Relaxed point defects in ZnIn2SnP4 (I-42m)

Each is one defect in a periodic cell, named by the atoms that it adds and removes. Nearby atoms may have rearranged, and its site needn't be the most stable one. Unless it was free, the lattice is the bulk crystal's, which may come from another functional.

One interstitial P atom (In12P25Sn6Zn6, charge +2, atomic moments summing to 0.5 μB), loosely relaxed in r2SCAN:
49
Lattice="2.8881 -8.6642 -5.7944 2.8881 8.6642 -5.7944 8.6642 -2.8881 5.7944" pbc="T T T"
Zn 5.793 -0.005 -11.552
In 5.651 -2.952 -8.761
In 8.635 -0.041 -8.691
P 4.327 1.402 -7.294
P 7.197 -1.555 -7.249
P 4.266 -4.292 -7.107
Zn 3.324 2.908 -5.929
Sn 5.798 -5.787 -5.779
Zn 8.564 -2.855 -5.83
Sn 5.775 -0.058 -5.837
Sn 11.47 -0.013 -5.756
Zn 8.65 2.85 -5.831
P 7.248 1.472 -4.467
P 4.346 4.379 -4.454
P 4.299 -7.293 -4.433
P 7.3 -4.303 -4.42
P 13.009 -4.239 -4.431
P 4.249 -1.516 -4.442
P 9.969 -1.523 -4.427
In 5.763 2.872 -2.975
In 2.924 -5.791 -2.945
In 8.668 -5.841 -2.92
In 5.743 -2.942 -2.943
In 11.455 -2.912 -2.925
In 8.545 -0.074 -2.935
In 2.977 0 -2.873
P 7.019 4.492 -1.495
P 7.147 -7.201 -1.404
P 4.383 -4.413 -1.394
P 10.143 -4.44 -1.387
P 7.086 -1.44 -1.402
P 1.389 -1.343 -1.392
P 4.416 1.426 -1.392
P 9.994 1.366 -1.357
P 10.032 -10.283 -1.271
Sn 8.551 -2.992 -0.08
Sn 2.967 -2.821 -0.056
Sn 8.521 3.142 -0.082
Zn 11.506 -5.793 0.023
Zn 5.797 0.015 -0.034
P 9.741 0.673 0.785
P 10.031 -1.418 1.318
P 7.293 1.323 1.311
P 10.137 -7.205 1.385
P 7.122 -4.466 1.403
P 4.413 -1.325 1.352
In 5.738 -2.885 2.82
In 8.727 -5.772 2.908
In 8.538 -0.076 3.214

One interstitial P atom (In12P25Sn6Zn6, charge -2, atomic moments summing to 0.5 μB), relaxed in r2SCAN:
49
Lattice="2.8881 -8.6642 -5.7944 2.8881 8.6642 -5.7944 8.6642 -2.8881 5.7944" pbc="T T T"
In 5.764 2.891 -8.68
In 5.974 -2.773 -8.489
P 4.351 -4.249 -7.134
P 7.501 -1.472 -6.974
P 4.289 1.72 -6.982
Zn 2.925 -2.867 -5.79
Sn 5.796 0.021 -5.811
Zn 8.656 2.852 -5.79
Sn 5.665 5.692 -5.781
Sn 5.807 -5.766 -5.74
Zn 8.78 -2.954 -5.691
P 4.315 -7.269 -4.371
P 7.334 -4.29 -4.368
P 10.155 -1.555 -4.382
P 4.287 -1.489 -4.383
P 7.273 1.496 -4.375
P 4.141 4.297 -4.354
P 11.876 -5.453 -3.959
P 13.421 -3.898 -4.018
In 8.857 -5.764 -2.96
In 8.669 -0.081 -2.962
In 5.774 -2.922 -2.901
In 2.838 -0.012 -2.904
In 11.519 2.843 -2.911
In 5.702 2.886 -2.945
In 8.639 5.782 -2.872
In 5.824 -8.651 -2.845
In 11.653 -2.696 -2.694
P 10.176 1.264 -1.459
P 7.052 4.411 -1.451
P 10.195 -10.128 -1.409
P 7.24 -7.112 -1.377
P 4.375 -4.395 -1.356
P 1.341 -1.419 -1.384
P 7.152 -1.432 -1.401
P 4.335 1.369 -1.396
P 10.194 -4.319 -1.325
Sn 8.239 2.461 -0.321
Zn 5.544 -0.23 -0.11
Sn 8.685 -8.671 -0.003
Sn 8.629 -2.903 0.041
Zn 0.027 0.054 -0.032
Zn 11.428 0.054 0.099
P 6.833 1.055 1.327
P 10.188 -7.152 1.364
P 7.119 -4.402 1.405
P 4.266 -1.493 1.375
P 10.099 -1.381 1.421
In 8.667 0.174 2.834

One interstitial Sn atom (In12P24Sn7Zn6, charge +4), loosely relaxed in r2SCAN:
49
Lattice="2.8881 -8.6642 -5.7944 2.8881 8.6642 -5.7944 8.6642 -2.8881 5.7944" pbc="T T T"
In 5.789 -2.852 -8.689
In 8.641 -0.027 -8.698
P 7.245 -1.472 -7.164
P 4.269 1.53 -7.2
P 4.375 -4.254 -7.126
Zn 2.912 -8.611 -5.774
Sn 5.808 -5.796 -5.757
Zn 2.904 -2.965 -5.795
Zn 8.623 -2.829 -5.825
Sn 5.741 0.025 -5.838
Sn 11.561 -0.016 -5.798
Zn 8.661 2.844 -5.834
Zn 3.054 2.92 -5.787
P 4.215 -1.462 -4.478
P 10.077 -1.542 -4.457
P 7.2 1.551 -4.475
P 4.307 -7.28 -4.414
P 7.307 -4.255 -4.434
P 13.11 -4.176 -4.36
P 4.282 4.324 -4.392
In 8.648 0.016 -3.174
In 5.624 -2.976 -3.058
In 2.937 -5.798 -2.893
In 11.547 -2.853 -2.88
In 5.775 2.922 -2.915
In 8.51 -5.721 -2.788
In 2.998 -0.107 -2.746
P 10.135 -10.213 -1.354
P 7.139 -7.228 -1.366
P 10.246 -4.498 -1.434
P 4.411 -4.385 -1.368
P 7.227 -1.506 -1.391
P 4.424 1.426 -1.382
P 10.079 1.496 -1.38
P 7.09 4.492 -1.432
P 1.36 -1.398 -1.337
Sn 8.676 -3.198 -0.002
Sn 2.905 -2.898 -0.006
Zn 5.626 -0.014 0.017
Sn 8.659 -0.008 -0.012
Sn 8.657 3.215 -0.001
P 10.21 -7.226 1.362
P 7.105 -4.506 1.428
P 10.111 -1.474 1.374
P 4.375 -1.406 1.395
P 7.239 1.473 1.381
In 8.826 -5.741 2.791
In 5.784 -2.878 2.869
In 8.679 0.015 3.161

One interstitial Sn atom (In12P24Sn7Zn6, charge +2), loosely relaxed in r2SCAN:
49
Lattice="2.8881 -8.6642 -5.7944 2.8881 8.6642 -5.7944 8.6642 -2.8881 5.7944" pbc="T T T"
Zn 5.807 -0.058 -11.527
In 5.978 -2.682 -8.467
P 4.403 1.408 -7.287
P 4.3 -4.307 -7.189
P 7.427 -1.332 -7.04
Zn 3.039 2.714 -6.014
Sn 5.807 -5.8 -5.801
Zn 8.643 -2.849 -5.696
Sn 5.803 0.041 -5.725
Sn 11.5 0.022 -5.73
P 4.283 -7.272 -4.429
P 7.286 -4.301 -4.406
P 13.03 -4.339 -4.424
P 4.297 -1.522 -4.436
P 10.047 -1.491 -4.351
P 7.292 1.55 -4.381
P 4.276 4.342 -4.449
In 5.838 -8.569 -2.914
In 8.703 -5.78 -2.894
In 2.944 -5.735 -2.935
In 5.786 -2.907 -2.905
In 11.548 -2.927 -2.91
In 2.931 -0.043 -2.895
In 8.609 -0.024 -2.882
In 5.702 2.865 -2.935
P 6.955 4.539 -1.502
P 7.199 -7.123 -1.36
P 4.402 -4.385 -1.373
P 10.181 -4.39 -1.374
P 1.387 -1.37 -1.387
P 7.14 -1.406 -1.373
P 4.398 1.37 -1.39
P 10.1 1.44 -1.424
P 10.003 -10.331 -1.204
Sn 8.444 3.068 -0.213
Zn 5.783 -5.762 -0.002
Zn 11.559 -5.779 -0.02
Sn 8.632 -2.922 -0.037
Sn 2.93 -2.836 -0.048
Zn 5.792 0.004 -0.018
P 10.177 -7.158 1.375
P 7.155 -4.389 1.388
P 10.146 -1.442 1.384
P 4.387 -1.329 1.36
P 7.206 1.352 1.38
Sn 10.168 1.36 1.419
In 5.725 -2.878 2.825
In 8.696 -5.749 2.88
In 8.476 -0.257 3.127

One interstitial Sn atom (In12P24Sn7Zn6, charge +3, atomic moments summing to 0.6 μB), relaxed in r2SCAN:
49
Lattice="2.8881 -8.6642 -5.7944 2.8881 8.6642 -5.7944 8.6642 -2.8881 5.7944" pbc="T T T"
In 5.781 -2.86 -8.688
In 8.649 -0.02 -8.699
P 7.251 -1.477 -7.17
P 4.267 1.51 -7.196
P 4.352 -4.25 -7.126
Zn 2.921 -8.623 -5.779
Sn 5.806 -5.787 -5.768
Zn 2.903 -2.943 -5.784
Zn 8.627 -2.841 -5.824
Sn 5.741 0.007 -5.828
Zn 8.651 2.846 -5.835
Zn 3.039 2.907 -5.783
P 10.071 -1.534 -4.458
P 7.205 1.54 -4.473
P 4.305 -7.274 -4.415
P 7.306 -4.262 -4.431
P 13.104 -4.183 -4.367
P 4.245 -1.489 -4.448
P 4.279 4.313 -4.39
In 8.646 0.018 -3.143
In 5.663 -2.983 -3.013
In 2.913 -5.801 -2.899
In 11.535 -2.86 -2.883
In 5.777 2.914 -2.909
In 8.544 -5.723 -2.809
In 2.99 -0.093 -2.779
P 10.141 -10.209 -1.351
P 7.142 -7.21 -1.371
P 10.232 -4.476 -1.411
P 4.389 -4.403 -1.372
P 7.183 -1.493 -1.43
P 4.416 1.426 -1.384
P 10.132 1.503 -1.416
P 7.105 4.482 -1.43
P 1.382 -1.392 -1.341
Sn 8.67 -8.672 -0.007
Sn 8.667 -3.155 -0.004
Sn 2.899 -2.904 -0.003
Zn 5.64 -0.01 0.004
Sn 8.669 -0.005 -0.007
Sn 8.661 3.175 -0.004
P 10.198 -7.209 1.363
P 7.106 -4.486 1.406
P 10.153 -1.486 1.42
P 4.374 -1.403 1.386
P 7.194 1.482 1.408
In 8.801 -5.725 2.807
In 5.788 -2.874 2.866
In 8.682 0.008 3.13

One interstitial Sn atom (In12P24Sn7Zn6, charge +1, atomic moments summing to 0.6 μB), loosely relaxed in r2SCAN:
49
Lattice="2.8881 -8.6642 -5.7944 2.8881 8.6642 -5.7944 8.6642 -2.8881 5.7944" pbc="T T T"
In 5.961 -2.727 -8.47
P 4.387 1.402 -7.274
P 4.317 -4.318 -7.147
P 7.397 -1.342 -7.041
Sn 5.821 -5.805 -5.775
Zn 2.918 -2.911 -5.791
Zn 8.671 2.884 -5.771
Zn 8.618 -2.818 -5.673
Sn 5.794 0.044 -5.727
Sn 11.527 -0.003 -5.717
Zn 2.94 8.577 -5.704
P 4.21 4.36 -4.503
P 4.304 -7.287 -4.405
P 13.035 -4.371 -4.429
P 7.317 -4.32 -4.381
P 4.309 -1.524 -4.416
P 7.277 1.546 -4.359
P 10.058 -1.504 -4.338
In 5.655 2.924 -2.985
In 5.854 -8.598 -2.89
In 2.948 -5.753 -2.915
In 8.729 -5.826 -2.879
In 11.565 -2.964 -2.91
In 5.801 -2.921 -2.897
In 2.933 -0.031 -2.897
In 8.622 -0.027 -2.868
P 6.797 4.744 -1.66
P 4.417 -4.396 -1.363
P 10.194 -4.42 -1.36
P 1.42 -1.375 -1.373
P 7.163 -1.43 -1.366
P 4.415 1.396 -1.405
P 10.138 1.395 -1.415
P 7.209 -7.144 -1.329
P 10.047 -10.338 -1.193
Sn 8.286 3.159 -0.355
Zn 11.66 -0.183 -0.237
Sn 8.652 -2.951 -0.011
Sn 2.953 -2.845 -0.013
Zn 5.821 0.026 -0.049
P 4.422 -1.276 1.326
Sn 10.061 1.463 1.297
P 10.187 -7.168 1.395
P 7.159 -4.407 1.415
P 10.145 -1.449 1.38
P 7.219 1.303 1.407
In 5.747 -2.821 2.806
In 8.711 -5.766 2.919
In 8.531 -0.247 3.136

One interstitial In atom (In13P24Sn6Zn6, charge +3), loosely relaxed in r2SCAN:
49
Lattice="2.8881 -8.6642 -5.7944 2.8881 8.6642 -5.7944 8.6642 -2.8881 5.7944" pbc="T T T"
In 5.787 -2.861 -8.689
In 8.65 -0.023 -8.7
P 7.249 -1.474 -7.167
P 4.263 1.519 -7.192
P 4.357 -4.256 -7.13
Zn 2.914 -8.62 -5.781
Sn 5.807 -5.794 -5.768
Zn 2.904 -2.948 -5.789
Zn 8.628 -2.84 -5.821
Sn 5.742 0.015 -5.825
Zn 8.655 2.848 -5.828
Zn 3.005 2.91 -5.788
P 4.235 -1.48 -4.454
P 10.071 -1.533 -4.453
P 7.21 1.539 -4.463
P 4.302 -7.276 -4.414
P 7.304 -4.265 -4.432
P 13.104 -4.187 -4.369
P 4.276 4.31 -4.4
In 8.65 0.014 -3.123
In 5.666 -2.966 -3.02
In 2.917 -5.799 -2.893
In 11.542 -2.861 -2.885
In 5.771 2.915 -2.912
In 8.551 -5.737 -2.815
In 2.978 -0.079 -2.781
P 10.139 -10.204 -1.357
P 7.144 -7.211 -1.371
P 10.231 -4.478 -1.417
P 4.4 -4.394 -1.374
P 7.201 -1.499 -1.414
P 4.421 1.416 -1.379
P 10.113 1.497 -1.4
P 7.102 4.479 -1.429
P 1.372 -1.393 -1.348
Sn 8.668 -8.675 -0.006
Sn 8.672 -3.145 -0.003
Sn 2.899 -2.9 -0.008
Zn 5.676 -0.009 0.012
In 8.665 -0.006 -0.01
Sn 8.66 3.17 -0.004
P 10.198 -7.214 1.364
P 7.114 -4.483 1.412
P 10.135 -1.477 1.407
P 4.379 -1.399 1.382
P 7.214 1.478 1.4
In 8.792 -5.744 2.811
In 5.783 -2.874 2.868
In 8.68 0.012 3.116

One interstitial In atom (In13P24Sn6Zn6, charge +1), relaxed in r2SCAN:
49
Lattice="2.8881 -8.6642 -5.7944 2.8881 8.6642 -5.7944 8.6642 -2.8881 5.7944" pbc="T T T"
In 5.945 -2.915 -8.706
In 8.678 -0.038 -8.674
P 4.324 1.53 -7.168
P 4.399 -4.393 -7.126
P 7.312 -1.514 -7.134
Zn 8.68 -2.932 -5.787
Sn 5.788 -0.009 -5.803
Sn 5.889 -5.903 -5.744
Zn 2.921 -2.912 -5.749
P 13.122 -4.232 -4.497
P 10.037 -1.491 -4.453
P 4.312 4.244 -4.472
P 4.31 -7.318 -4.385
P 7.295 -4.285 -4.414
P 4.298 -1.508 -4.434
P 7.283 1.494 -4.439
In 2.937 -5.771 -2.913
In 8.547 -5.779 -2.863
In 11.59 -5.772 -2.855
In 5.789 -2.888 -2.916
In 11.564 -2.741 -2.907
In 2.902 -0.014 -2.932
In 8.654 -0.004 -2.928
In 5.772 2.849 -2.929
In 8.64 5.763 -2.909
P 10.136 -10.205 -1.365
P 4.42 -4.384 -1.393
P 1.415 -1.394 -1.411
P 7.136 -1.35 -1.405
P 4.432 1.328 -1.405
P 10.206 1.36 -1.446
P 7.126 4.378 -1.418
P 7.139 -7.194 -1.346
P 10.099 -4.296 -1.325
Sn 8.675 2.869 -0.168
Zn 0.093 0.041 -0.067
Sn 8.677 -8.663 -0.003
Zn 5.772 -5.765 0.004
Sn 2.915 -2.891 -0.035
Sn 8.565 -2.803 0.031
Zn 5.732 -0.061 -0.045
Zn 11.551 -0.001 -0.022
P 7.129 1.332 1.336
P 10.182 -7.181 1.371
P 7.14 -4.38 1.39
P 4.386 -1.398 1.374
P 10.185 -1.387 1.357
In 8.687 -5.755 2.854
In 8.683 -0.153 2.914

One interstitial In atom (In13P24Sn6Zn6, charge +2, atomic moments summing to 0.6 μB), relaxed in r2SCAN:
49
Lattice="2.8881 -8.6642 -5.7944 2.8881 8.6642 -5.7944 8.6642 -2.8881 5.7944" pbc="T T T"
In 5.777 -2.868 -8.69
In 8.655 -0.016 -8.701
In 5.782 2.863 -8.693
P 7.253 -1.481 -7.173
P 4.257 1.505 -7.187
P 4.34 -4.255 -7.13
Zn 2.923 -8.628 -5.785
Sn 5.81 -5.788 -5.778
Zn 2.904 -2.93 -5.789
Zn 8.631 -2.848 -5.817
Sn 5.741 0.001 -5.821
Zn 2.992 2.903 -5.782
Zn 8.642 2.85 -5.829
Sn 5.784 5.761 -5.797
P 10.067 -1.526 -4.453
P 7.21 1.532 -4.464
P 4.301 -7.27 -4.415
P 7.3 -4.266 -4.428
P 13.098 -4.192 -4.377
P 4.257 -1.502 -4.44
P 4.274 4.301 -4.395
In 8.646 0.018 -3.1
In 5.687 -2.976 -2.989
In 11.532 -2.869 -2.886
In 5.772 2.908 -2.904
In 8.569 -5.73 -2.827
In 2.986 -0.08 -2.803
P 10.145 -10.198 -1.354
P 7.142 -7.197 -1.372
P 10.218 -4.461 -1.401
P 4.377 -4.41 -1.378
P 7.163 -1.483 -1.446
P 4.423 1.41 -1.377
P 10.155 1.502 -1.434
P 7.115 4.471 -1.423
P 1.397 -1.386 -1.349
Sn 8.667 -8.666 -0.007
Sn 8.663 -3.11 -0.005
Zn 5.689 -0.013 0.001
In 8.678 -0.007 -0.007
Sn 8.664 3.128 -0.004
P 10.192 -7.195 1.362
P 7.111 -4.47 1.393
P 10.172 -1.483 1.444
P 4.381 -1.397 1.38
P 7.178 1.478 1.424
In 8.778 -5.719 2.82
In 5.788 -2.875 2.868
In 8.684 0.007 3.088

P in place of one Zn atom (In12P25Sn6Zn5, charge +3), relaxed in r2SCAN:
48
Lattice="2.8881 -8.6642 -5.7944 2.8881 8.6642 -5.7944 8.6642 -2.8881 5.7944" pbc="T T T"
In 5.858 -2.876 -8.676
In 8.666 -0.087 -8.653
In 5.687 2.904 -8.669
P 4.26 -4.228 -7.198
P 7.259 -1.505 -7.11
P 4.268 1.5 -7.144
Sn 5.789 -5.75 -5.891
P 2.898 -8.657 -5.79
Zn 8.63 -2.931 -5.773
Sn 5.747 0.002 -5.752
Zn 2.892 2.9 -5.803
Zn 8.639 2.865 -5.817
Sn 11.509 0.015 -5.718
Sn 5.807 5.754 -5.709
P 4.204 -7.345 -4.479
P 13.139 -4.179 -4.485
P 7.223 -4.315 -4.397
P 4.232 -1.512 -4.385
P 10.016 -1.524 -4.417
P 7.273 1.503 -4.419
P 4.267 4.264 -4.406
In 8.666 -5.777 -2.91
In 5.762 -2.876 -2.894
In 11.535 -2.809 -2.879
In 8.636 -0.002 -2.906
In 2.904 0.078 -2.918
In 5.789 2.873 -2.902
In 11.464 2.893 -2.928
In 8.672 5.681 -2.913
P 7.167 -7.181 -1.411
P 4.364 -4.387 -1.403
P 10.183 -4.393 -1.423
P 7.16 -1.39 -1.389
P 4.412 1.375 -1.367
P 10.174 1.368 -1.393
P 7.149 4.385 -1.364
P 10.254 -10.24 -1.312
P 1.31 -1.298 -1.307
Sn 8.684 -2.879 -0.053
Sn 8.667 2.863 -0.073
Zn 11.543 -5.741 -0.015
Zn 5.827 0.006 -0.001
P 7.167 -4.388 1.31
P 10.175 -1.387 1.342
P 10.164 -7.122 1.378
P 4.441 -1.374 1.407
P 7.195 1.395 1.4
In 8.752 0.011 2.859

P in place of one Zn atom (In12P25Sn6Zn5, charge +1), relaxed in r2SCAN:
48
Lattice="2.8881 -8.6642 -5.7944 2.8881 8.6642 -5.7944 8.6642 -2.8881 5.7944" pbc="T T T"
In 8.626 -0.068 -8.765
In 5.87 -2.863 -8.742
In 5.673 2.866 -8.745
P 4.271 -4.218 -7.239
P 7.271 -1.483 -7.161
P 4.259 1.505 -7.143
Sn 5.746 -5.769 -5.899
Zn 8.657 -2.887 -5.805
Sn 5.764 0.003 -5.769
Zn 2.877 2.867 -5.731
Zn 8.666 2.881 -5.726
P 4.14 -7.375 -4.55
P 7.239 -4.295 -4.472
P 13.154 -4.153 -4.496
P 4.258 -1.516 -4.4
P 10.01 -1.462 -4.429
P 7.274 1.491 -4.385
P 4.325 4.242 -4.412
In 8.639 -5.75 -2.93
In 5.783 -2.912 -2.912
In 11.547 -2.796 -2.93
In 8.639 -0.015 -2.857
In 5.784 2.868 -2.865
In 2.884 -0.04 -2.848
In 11.585 2.912 -2.811
P 7.016 -7.063 -1.477
P 4.477 -4.548 -1.464
P 10.173 -4.374 -1.434
P 7.151 -1.42 -1.357
P 4.396 1.36 -1.36
P 7.175 4.396 -1.369
P 10.181 1.362 -1.349
P 10.074 -10.022 -1.211
P 1.523 -1.491 -1.198
Sn 8.492 -8.495 -0.023
Zn 11.543 -5.751 -0.026
Sn 3.063 -3.052 -0.015
Sn 8.677 -2.905 0.005
Zn 5.805 -0.003 0.023
Sn 8.688 2.897 -0.042
P 10.122 -7.102 1.366
P 7.192 -4.389 1.436
P 4.448 -1.421 1.397
P 10.149 -1.421 1.439
P 7.19 1.419 1.39
In 8.647 0 2.921
In 5.831 -2.863 2.967
P 8.638 -2.885 5.623

P in place of one In atom (In11P25Sn6Zn6, charge +1, atomic moments summing to 0.5 μB), loosely relaxed in r2SCAN:
48
Lattice="2.8881 -8.6642 -5.7944 2.8881 8.6642 -5.7944 8.6642 -2.8881 5.7944" pbc="T T T"
In 5.779 -2.878 -8.674
In 8.686 -0.006 -8.667
P 5.744 2.883 -8.713
P 4.419 1.624 -7.256
P 4.285 -4.288 -7.169
P 7.287 -1.496 -7.158
Zn 8.629 2.814 -5.855
Sn 5.787 -5.754 -5.775
Zn 2.936 -2.9 -5.778
Zn 8.686 -2.883 -5.79
Sn 5.811 0.025 -5.793
Sn 11.608 -0.024 -5.753
Sn 5.699 5.738 -5.838
Zn 14.41 -2.839 -5.738
P 7.31 -4.281 -4.409
P 13.055 -4.278 -4.399
P 4.275 -1.476 -4.425
P 10.061 -1.496 -4.398
P 7.274 1.51 -4.396
P 4.257 4.263 -4.399
P 4.218 -7.137 -4.264
In 5.743 -2.937 -2.956
In 8.718 -5.772 -2.897
In 11.593 -2.853 -2.896
In 2.878 0.009 -2.903
In 8.629 -0.03 -2.888
In 5.764 2.888 -2.871
In 11.511 2.908 -2.878
P 4.219 -4.543 -1.546
P 10.185 -10.162 -1.394
P 7.233 -7.175 -1.366
P 10.21 -4.38 -1.358
P 7.112 -1.445 -1.39
P 1.352 -1.341 -1.363
P 4.369 1.376 -1.357
P 10.135 1.379 -1.386
P 7.165 4.395 -1.375
Sn 8.661 -2.899 -0.02
Zn 5.766 -0.022 -0.005
Zn 11.568 0.038 -0.035
Sn 8.659 2.892 0.001
P 7.129 -4.404 1.318
P 4.356 -1.428 1.331
P 10.187 -1.395 1.328
P 7.168 1.37 1.363
P 10.27 -7.2 1.516
In 5.769 -2.896 2.881
In 8.695 -0.003 2.864

Zn in place of one P atom (In12P23Sn6Zn7, charge +1), loosely relaxed in r2SCAN:
48
Lattice="2.8881 -8.6642 -5.7944 2.8881 8.6642 -5.7944 8.6642 -2.8881 5.7944" pbc="T T T"
In 5.81 -2.847 -8.742
In 8.6 -0.044 -8.469
In 5.736 2.804 -8.476
P 4.298 -4.192 -7.27
P 7.236 -1.577 -7.07
P 4.209 1.429 -7.07
Sn 5.773 -5.766 -5.967
Zn 2.913 -2.907 -5.822
Zn 8.69 -2.938 -5.741
Sn 5.761 -0.036 -5.722
Sn 11.556 -0.003 -5.729
Zn 4.3 -7.288 -4.526
P 7.247 -4.321 -4.449
P 13.021 -4.264 -4.417
P 4.251 -1.538 -4.392
P 10.045 -1.511 -4.384
P 7.313 1.495 -4.439
P 4.296 4.305 -4.439
In 5.847 2.934 -2.965
In 8.65 -5.788 -2.937
In 5.793 -2.918 -2.927
In 11.516 -2.909 -2.863
In 8.653 0.001 -2.881
In 2.941 0.06 -2.931
P 4.474 1.445 -1.483
P 10.185 -10.075 -1.387
P 10.135 -4.431 -1.367
P 7.144 -1.403 -1.382
P 1.451 -1.339 -1.39
P 10.182 1.401 -1.388
P 7.182 4.431 -1.394
P 7.202 -7.152 -1.344
P 4.42 -4.383 -1.35
Zn 11.283 5.541 -0.264
Zn 5.763 0.038 -0.062
Zn 5.819 -5.764 0.023
Sn 2.905 -2.861 0.014
Sn 8.67 -2.879 -0.013
Zn 11.529 0.035 0.029
Sn 8.65 2.886 -0.039
P 7.154 1.39 1.334
P 10.27 -7.231 1.421
P 7.183 -4.358 1.402
P 10.157 -1.377 1.375
P 4.326 -1.265 1.382
In 8.708 -5.777 2.898
In 5.768 -2.819 2.889
In 8.695 0.069 2.852

Zn in place of one P atom (In12P23Sn6Zn7, charge +3), relaxed in r2SCAN:
48
Lattice="2.8881 -8.6642 -5.7944 2.8881 8.6642 -5.7944 8.6642 -2.8881 5.7944" pbc="T T T"
Zn 6.136 0.402 -9.415
In 5.808 -2.931 -8.696
In 8.731 -0.083 -8.574
In 5.682 2.998 -8.554
P 4.245 -4.271 -7.158
P 7.239 -1.528 -7.116
P 4.265 1.454 -7.14
Sn 6.077 -5.482 -6.033
Zn 8.722 -2.879 -5.765
Zn 2.909 -2.846 -5.767
Sn 11.538 -0.02 -5.784
Zn 8.669 2.884 -5.777
Sn 5.767 5.774 -5.79
Sn 5.772 -0.005 -5.715
P 4.266 -1.5 -4.379
P 10.041 -1.48 -4.389
P 7.298 1.498 -4.404
P 4.292 4.263 -4.42
P 7.324 -4.224 -4.327
P 13.058 -4.247 -4.348
In 8.701 -5.808 -2.871
In 5.761 -2.839 -2.858
In 2.884 0.038 -2.918
In 8.65 0.007 -2.865
In 5.825 2.905 -2.92
In 11.462 -2.886 -2.849
P 10.131 -10.137 -1.43
P 7.162 -7.153 -1.364
P 4.415 -4.383 -1.355
P 1.422 -1.416 -1.428
P 7.167 -1.376 -1.351
P 4.417 1.38 -1.371
P 10.191 1.399 -1.387
P 7.171 4.413 -1.373
P 10.151 -4.412 -1.338
Zn 11.284 5.503 -0.352
Sn 8.656 2.869 -0.053
Sn 8.658 -2.885 0.003
Zn 5.827 0.023 0.02
Zn 11.541 0.029 0.007
P 10.199 -7.191 1.342
P 4.359 -1.334 1.338
P 7.159 -4.384 1.368
P 10.183 -1.385 1.353
P 7.199 1.403 1.387
In 8.663 -5.792 2.851
In 5.745 -2.882 2.851
In 8.699 -0.02 2.857

Zn in place of one P atom (In12P23Sn6Zn7, charge -1, atomic moments summing to 1 μB), relaxed in r2SCAN:
48
Lattice="2.8881 -8.6642 -5.7944 2.8881 8.6642 -5.7944 8.6642 -2.8881 5.7944" pbc="T T T"
In 5.804 -2.839 -8.712
In 8.573 0.032 -8.642
In 5.798 2.782 -8.634
P 4.316 -4.21 -7.225
P 7.284 -1.531 -7.108
P 4.238 1.483 -7.093
Sn 5.741 -5.802 -5.819
Zn 2.907 -2.9 -5.808
Zn 8.698 -2.9 -5.764
Sn 5.774 -0.021 -5.764
Zn 2.873 2.908 -5.757
Zn 4.197 -7.356 -4.515
P 7.293 -4.278 -4.445
P 13.024 -4.276 -4.434
P 4.271 -1.515 -4.393
P 10.079 -1.492 -4.402
P 7.306 1.5 -4.434
P 4.294 4.311 -4.427
In 8.638 -5.777 -2.911
In 5.793 -2.928 -2.913
In 11.559 -2.887 -2.871
In 2.923 0.038 -2.894
In 8.667 -0.004 -2.895
In 5.817 2.912 -2.939
P 10.16 -10.132 -1.4
P 7.181 -7.174 -1.365
P 4.385 -4.388 -1.367
P 10.154 -4.402 -1.373
P 1.402 -1.379 -1.407
P 7.159 -1.395 -1.383
P 4.442 1.439 -1.438
P 10.169 1.395 -1.375
P 7.185 4.409 -1.391
Zn 11.41 5.654 -0.134
Sn 8.689 -8.642 0.022
Zn 5.804 -5.765 -0.016
Sn 2.907 -2.858 -0.008
Sn 8.671 -2.88 -0.002
Zn 5.751 0.012 -0.038
Sn 8.639 2.872 -0.001
P 10.217 -7.184 1.408
P 7.172 -4.379 1.381
P 10.151 -1.376 1.398
P 4.363 -1.338 1.382
P 7.139 1.37 1.369
In 8.688 -5.788 2.881
In 5.77 -2.848 2.872
In 8.683 0.052 2.908

Zn in place of one P atom (In12P23Sn6Zn7, charge -3), loosely relaxed in r2SCAN:
48
Lattice="2.8881 -8.6642 -5.7944 2.8881 8.6642 -5.7944 8.6642 -2.8881 5.7944" pbc="T T T"
In 5.798 -2.828 -8.687
P 4.317 -4.223 -7.198
P 7.329 -1.508 -7.132
P 4.268 1.533 -7.108
Zn 2.907 -2.882 -5.81
Zn 8.701 -2.882 -5.758
Sn 5.796 -0.006 -5.806
Zn 2.873 2.896 -5.754
Sn 5.663 -5.867 -5.675
Zn 4.105 -7.433 -4.468
P 13.047 -4.272 -4.464
P 7.306 -4.264 -4.436
P 4.293 -1.49 -4.402
P 10.112 -1.471 -4.416
P 7.304 1.514 -4.433
P 4.288 4.316 -4.42
In 5.711 -8.57 -2.972
In 2.968 -5.842 -2.957
In 8.628 -5.772 -2.89
In 5.789 -2.936 -2.903
In 11.612 -2.856 -2.888
In 2.911 0.017 -2.867
In 8.68 -0.001 -2.909
In 5.781 2.891 -2.915
P 10.142 -10.185 -1.415
P 7.184 -7.196 -1.369
P 4.358 -4.376 -1.364
P 10.18 -4.369 -1.394
P 1.357 -1.41 -1.435
P 7.173 -1.39 -1.389
P 4.411 1.427 -1.395
P 10.153 1.398 -1.366
P 7.179 4.382 -1.377
Zn 5.8 -5.766 -0.055
Zn 11.485 5.709 -0.113
Sn 8.735 -8.617 -0.001
Sn 8.678 -2.881 -0.003
Sn 2.907 -2.833 -0.013
Zn 5.734 -0.023 -0.028
Sn 8.623 2.856 0.051
P 10.187 -7.122 1.404
P 7.162 -4.388 1.355
P 4.399 -1.395 1.405
P 10.147 -1.378 1.416
P 7.111 1.337 1.393
In 8.658 -5.792 2.858
In 5.766 -2.886 2.867
In 8.668 0.034 2.949
